Relaxed structures: P63/mmc Ru(10-10) on P4/mmm PdHg(110)

7 cells of Ru(10-10) on 5 of PdHg(110), with [0001] along [1-10]; the film is strained by +0.4% and +0.3% in the plane and −0.1% along its normal. The learned potential PET-MAD placed the film on the substrate, for up to three pairs of terminations. DFT then relaxed up to 6 Å on each side of the interface, with the rest of the substrate held and the rest of the film rigid, and the same atoms of each slab alone.

The interface (Hg30Pd30Ru70), relaxed in r2SCAN+rVV10:
130
Lattice="0 4.2849 0 -18.9537 0 0 0 0 36" pbc="T T F"
Hg -17.064 4.283 6.527
Hg -13.274 4.283 6.527
Hg -9.483 4.283 6.527
Hg -5.692 4.283 6.527
Hg -1.901 4.283 6.527
Pd -15.17 2.143 6.881
Pd -11.38 2.143 6.881
Pd -7.589 2.143 6.881
Pd -3.798 2.143 6.881
Pd -0.008 2.143 6.881
Pd -15.168 0 8.857
Pd -11.377 0 8.857
Pd -7.586 0 8.857
Pd -3.795 0 8.857
Pd -0.004 0 8.857
Hg -17.063 2.142 8.875
Hg -13.272 2.142 8.875
Hg -9.481 2.142 8.875
Hg -5.69 2.142 8.875
Hg -1.9 2.142 8.875
Pd -15.166 2.141 10.995
Pd -11.375 2.141 10.995
Pd -7.585 2.141 10.995
Pd -3.794 2.141 10.995
Pd -0.003 2.141 10.995
Hg -17.061 4.284 10.991
Hg -13.27 4.284 10.991
Hg -9.479 4.284 10.991
Hg -5.689 4.284 10.991
Hg -1.898 4.284 10.991
Hg -17.061 2.141 13.118
Hg -9.489 2.141 13.125
Hg -5.677 2.141 13.123
Pd -15.144 4.284 13.111
Pd -11.388 4.283 13.129
Pd -7.584 4.284 13.082
Pd -3.775 4.283 13.129
Pd -0.024 4.283 13.115
Hg -13.265 2.141 13.15
Hg -1.9 2.141 13.153
Pd -11.364 2.14 15.25
Hg -17.055 4.284 15.176
Hg -9.433 4.284 15.204
Hg -5.729 4.284 15.196
Pd -18.946 2.141 15.259
Pd -15.17 2.141 15.258
Pd -7.581 2.142 15.25
Pd -3.801 2.14 15.252
Hg -13.286 4.283 15.291
Hg -1.882 4.283 15.302
Pd -18.839 0.001 17.217
Pd -15.266 0.001 17.22
Pd -7.574 0.003 17.23
Pd -11.289 4.281 17.158
Pd -3.89 4.281 17.166
Hg -13.276 2.145 17.639
Hg -1.887 2.144 17.638
Hg -9.447 2.149 17.657
Hg -5.715 2.149 17.66
Hg -17.054 2.15 17.672
Ru -17.026 0.023 19.556
Ru -14.289 0.03 19.601
Ru -11.623 0.034 19.633
Ru -8.93 0.025 19.569
Ru -6.166 0.025 19.566
Ru -3.468 0.035 19.631
Ru -0.804 0.031 19.605
Ru -18.381 2.17 20.315
Ru -15.669 2.17 20.311
Ru -7.547 2.169 20.29
Ru -4.83 2.171 20.349
Ru -12.96 2.171 20.382
Ru -10.264 2.171 20.353
Ru -2.133 2.171 20.384
Ru -18.385 0.028 21.847
Ru -15.663 0.028 21.844
Ru -7.548 0.028 21.826
Ru -12.959 0.028 21.906
Ru -10.263 0.028 21.879
Ru -4.831 0.028 21.875
Ru -2.134 0.028 21.908
Ru -17.023 2.17 22.577
Ru -14.33 2.171 22.609
Ru -11.602 2.172 22.628
Ru -8.89 2.17 22.585
Ru -6.203 2.17 22.583
Ru -3.493 2.172 22.627
Ru -0.764 2.171 22.612
Ru -17.023 0.028 24.183
Ru -14.322 0.029 24.197
Ru -11.606 0.029 24.205
Ru -8.896 0.028 24.186
Ru -6.197 0.028 24.185
Ru -3.488 0.029 24.205
Ru -0.772 0.029 24.199
Ru -18.378 2.171 24.945
Ru -15.67 2.171 24.945
Ru -12.962 2.171 24.945
Ru -10.255 2.171 24.945
Ru -7.547 2.171 24.945
Ru -4.839 2.171 24.945
Ru -2.131 2.171 24.945
Ru -18.377 0.027 26.53
Ru -15.67 0.027 26.53
Ru -12.962 0.027 26.53
Ru -10.254 0.027 26.53
Ru -7.547 0.027 26.53
Ru -4.839 0.027 26.53
Ru -2.131 0.027 26.53
Ru -17.024 2.171 27.296
Ru -14.316 2.171 27.296
Ru -11.609 2.171 27.296
Ru -8.901 2.171 27.296
Ru -6.193 2.171 27.296
Ru -3.486 2.171 27.296
Ru -0.778 2.171 27.296
Ru -17.021 0.026 28.819
Ru -14.313 0.026 28.819
Ru -11.606 0.026 28.819
Ru -8.898 0.026 28.819
Ru -6.191 0.026 28.819
Ru -3.483 0.026 28.819
Ru -0.775 0.026 28.819
Ru -18.376 2.168 29.473
Ru -15.668 2.168 29.473
Ru -12.961 2.168 29.473
Ru -10.253 2.168 29.473
Ru -7.545 2.168 29.473
Ru -4.838 2.168 29.473
Ru -2.13 2.168 29.473

The strained slab of P63/mmc Ru(10-10) alone (Ru70), relaxed in r2SCAN+rVV10:
70
Lattice="0 4.2849 0 -18.9537 0 0 0 0 23.04" pbc="T T F"
Ru -17.023 0.027 6.587
Ru -14.315 0.027 6.587
Ru -11.608 0.027 6.587
Ru -8.9 0.026 6.587
Ru -6.192 0.027 6.587
Ru -3.485 0.027 6.587
Ru -0.777 0.027 6.587
Ru -18.377 2.169 7.273
Ru -15.669 2.169 7.273
Ru -12.961 2.169 7.273
Ru -10.254 2.169 7.273
Ru -7.546 2.169 7.273
Ru -4.838 2.169 7.273
Ru -2.131 2.169 7.273
Ru -18.377 0.026 8.81
Ru -15.669 0.026 8.81
Ru -12.961 0.026 8.81
Ru -10.254 0.026 8.81
Ru -7.546 0.026 8.81
Ru -4.838 0.026 8.81
Ru -2.131 0.026 8.81
Ru -17.023 2.169 9.565
Ru -14.315 2.169 9.565
Ru -11.608 2.169 9.565
Ru -8.9 2.169 9.565
Ru -6.192 2.169 9.565
Ru -3.485 2.169 9.565
Ru -0.777 2.169 9.565
Ru -17.023 0.027 11.146
Ru -14.315 0.027 11.146
Ru -11.607 0.027 11.146
Ru -8.9 0.027 11.146
Ru -6.192 0.027 11.146
Ru -3.484 0.027 11.146
Ru -0.777 0.027 11.146
Ru -18.377 2.169 11.894
Ru -15.669 2.169 11.894
Ru -12.961 2.169 11.894
Ru -10.254 2.169 11.894
Ru -7.546 2.169 11.894
Ru -4.838 2.169 11.894
Ru -2.131 2.169 11.894
Ru -18.376 0.025 13.479
Ru -15.669 0.025 13.479
Ru -12.961 0.025 13.479
Ru -10.253 0.025 13.479
Ru -7.546 0.025 13.479
Ru -4.838 0.025 13.479
Ru -2.13 0.025 13.479
Ru -17.023 2.168 14.245
Ru -14.315 2.168 14.245
Ru -11.608 2.168 14.245
Ru -8.9 2.168 14.245
Ru -6.192 2.168 14.245
Ru -3.485 2.168 14.245
Ru -0.777 2.168 14.245
Ru -17.02 0.024 15.768
Ru -14.313 0.024 15.768
Ru -11.605 0.024 15.768
Ru -8.897 0.024 15.768
Ru -6.19 0.024 15.768
Ru -3.482 0.024 15.768
Ru -0.774 0.024 15.768
Ru -18.375 2.166 16.422
Ru -15.668 2.166 16.422
Ru -12.96 2.166 16.422
Ru -10.252 2.166 16.422
Ru -7.545 2.166 16.422
Ru -4.837 2.166 16.422
Ru -2.129 2.166 16.422
